Relaxed structures: P-6m2 LiPd(10-10) on Fm-3m TaN(100)

5 cells of LiPd(10-10) on 6 of TaN(100), with [2-423] along [01-3]; the film is strained by +0.9% and +0.6% in the plane and −0.3% along its normal. The learned potential PET-MAD placed the film on the substrate, for up to three pairs of terminations. DFT then relaxed up to 6 Å on each side of the interface, with the rest of the substrate held and the rest of the film rigid, and the same atoms of each slab alone.

The interface (25 Li, 36 N, 25 Pd and 36 Ta atoms), relaxed in r2SCAN+rVV10:
122
Lattice="3.1032 6.2063 0 -6.2063 6.2063 0 0 0 38.4" pbc="T T F"
N -0.277 3.003 7.213
N -3.381 6.106 7.213
N -0.277 6.106 7.213
N 2.826 6.106 7.213
N -3.381 9.209 7.213
N -0.277 9.209 7.213
Ta -1.831 4.551 7.574
Ta 1.272 4.551 7.574
Ta -4.934 7.654 7.574
Ta -1.831 7.654 7.574
Ta 1.273 7.654 7.574
Ta -1.831 10.757 7.574
Ta -0.238 3.025 9.5
Ta -3.341 6.128 9.5
Ta -0.238 6.128 9.5
Ta 2.865 6.128 9.5
Ta -3.341 9.231 9.5
Ta -0.238 9.231 9.5
N -1.789 4.58 9.751
N 1.314 4.579 9.751
N -4.892 7.683 9.751
N -1.789 7.683 9.751
N 1.314 7.683 9.751
N -1.789 10.786 9.751
N -0.301 3.011 11.754
N -3.404 6.114 11.754
N -0.301 6.114 11.754
N 2.802 6.114 11.754
N -3.404 9.217 11.754
N -0.301 9.217 11.754
Ta -1.844 4.565 11.966
Ta 1.259 4.565 11.966
Ta -4.947 7.668 11.966
Ta -1.844 7.668 11.966
Ta 1.259 7.668 11.966
Ta -1.844 10.771 11.966
Ta -0.321 9.424 13.93
Ta -3.354 9.485 13.938
Ta -0.266 2.992 14
Ta -3.213 6.19 13.987
Ta -0.409 6.172 13.994
Ta 2.796 6.257 13.983
N -4.771 7.736 14.04
N 1.117 7.757 14.101
N -1.837 7.901 14.122
N 1.19 4.683 14.21
N -1.794 10.999 14.24
N -1.785 4.525 14.257
N 2.8 6.121 16.225
N -3.502 6.237 16.167
Ta -1.848 7.58 16.246
Ta -5.056 7.774 16.159
Ta 1.406 7.771 16.22
N -3.362 9.242 16.173
N -0.349 3.19 16.289
N -0.176 6.221 16.262
N -0.279 9.263 16.28
Ta 1.257 4.569 16.443
Ta -1.815 10.838 16.43
Ta -1.864 4.746 16.463
N -4.901 7.676 18.269
N 1.267 7.745 18.292
N -1.873 7.79 18.335
Ta 2.887 6.119 18.404
Ta -3.477 9.39 18.427
Ta -0.164 3.125 18.519
Ta -3.342 6.102 18.476
Ta -0.398 6.108 18.526
Ta -0.27 9.412 18.459
N 1.249 4.802 18.714
N -1.78 4.522 18.762
N -1.848 10.825 18.756
Pd -1.175 1.743 20.71
Pd 1.316 2.985 20.842
Pd -2.286 10.481 20.836
Pd -3.013 5.609 21.034
Pd -0.544 6.828 20.996
Li -0.881 4.281 21.338
Li 1.614 5.428 21.265
Li -2.683 8.05 21.273
Li -5.222 6.781 21.447
Li -0.172 9.267 21.668
Pd 0.08 2.406 23.155
Pd 0.773 7.377 23.23
Pd -3.588 9.854 23.155
Pd -4.245 4.872 23.276
Pd -1.722 6.119 23.293
Li 0.445 4.871 23.849
Li -3.916 7.379 23.835
Li 2.899 6.112 23.887
Li -1.455 8.591 23.931
Li -2.028 3.654 23.975
Pd 1.358 3.014 25.516
Pd -1.106 1.779 25.57
Pd -2.991 5.508 25.591
Pd -0.48 6.735 25.582
Pd -2.379 10.452 25.572
Li -0.809 4.257 26.361
Li 1.674 5.498 26.361
Li -5.153 6.739 26.361
Li -2.671 7.98 26.361
Li -0.188 9.222 26.361
Pd 0.123 2.392 27.93
Pd -4.221 4.875 27.93
Pd -1.739 6.116 27.93
Pd 0.744 7.357 27.93
Pd -3.601 9.84 27.93
Li -2.044 3.637 28.757
Li 0.439 4.878 28.757
Li 2.921 6.12 28.757
Li -3.906 7.361 28.757
Li -1.423 8.602 28.757
Pd -1.123 1.767 30.279
Pd 1.359 3.008 30.279
Pd -2.985 5.49 30.279
Pd -0.503 6.732 30.279
Pd -2.365 10.456 30.279
Li -0.814 4.251 31.215
Li 1.668 5.492 31.215
Li -5.159 6.733 31.215
Li -2.676 7.975 31.215
Li -0.194 9.216 31.215

The strained slab of P-6m2 LiPd(10-10) alone (25 Li and 25 Pd atoms), relaxed in r2SCAN+rVV10:
50
Lattice="3.1032 6.2063 0 -6.2063 6.2063 0 0 0 24" pbc="T T F"
Pd -1.067 1.764 6.876
Pd 1.416 3.005 6.876
Pd -2.928 5.487 6.875
Pd -0.446 6.729 6.875
Pd -2.308 10.453 6.876
Li -0.758 4.247 7.181
Li 1.725 5.488 7.183
Li -5.101 6.73 7.179
Li -2.619 7.97 7.181
Li -0.138 9.212 7.19
Pd 0.175 2.386 9.158
Pd -4.169 4.868 9.158
Pd -1.687 6.111 9.158
Pd 0.795 7.352 9.159
Pd -3.549 9.834 9.158
Li 0.483 4.869 9.747
Li 2.965 6.109 9.745
Li -3.861 7.349 9.75
Li -1.997 3.629 9.751
Li -1.378 8.593 9.752
Pd -1.065 1.765 11.472
Pd 1.417 3.006 11.471
Pd -2.927 5.488 11.471
Pd -0.444 6.729 11.472
Pd -2.306 10.454 11.471
Li -0.754 4.247 12.248
Li 1.729 5.488 12.248
Li -5.098 6.73 12.248
Li -2.616 7.971 12.248
Li -0.133 9.212 12.248
Pd 0.178 2.383 13.816
Pd -4.167 4.866 13.816
Pd -1.684 6.107 13.816
Pd 0.798 7.348 13.816
Pd -3.546 9.831 13.816
Li -1.989 3.628 14.644
Li 0.494 4.869 14.644
Li 2.976 6.11 14.644
Li -3.851 7.351 14.644
Li -1.368 8.593 14.644
Pd -1.069 1.757 16.166
Pd 1.414 2.999 16.166
Pd -2.93 5.481 16.166
Pd -0.448 6.722 16.166
Pd -2.31 10.446 16.166
Li -0.759 4.241 17.102
Li 1.723 5.483 17.102
Li -5.104 6.724 17.102
Li -2.621 7.965 17.102
Li -0.139 9.207 17.102
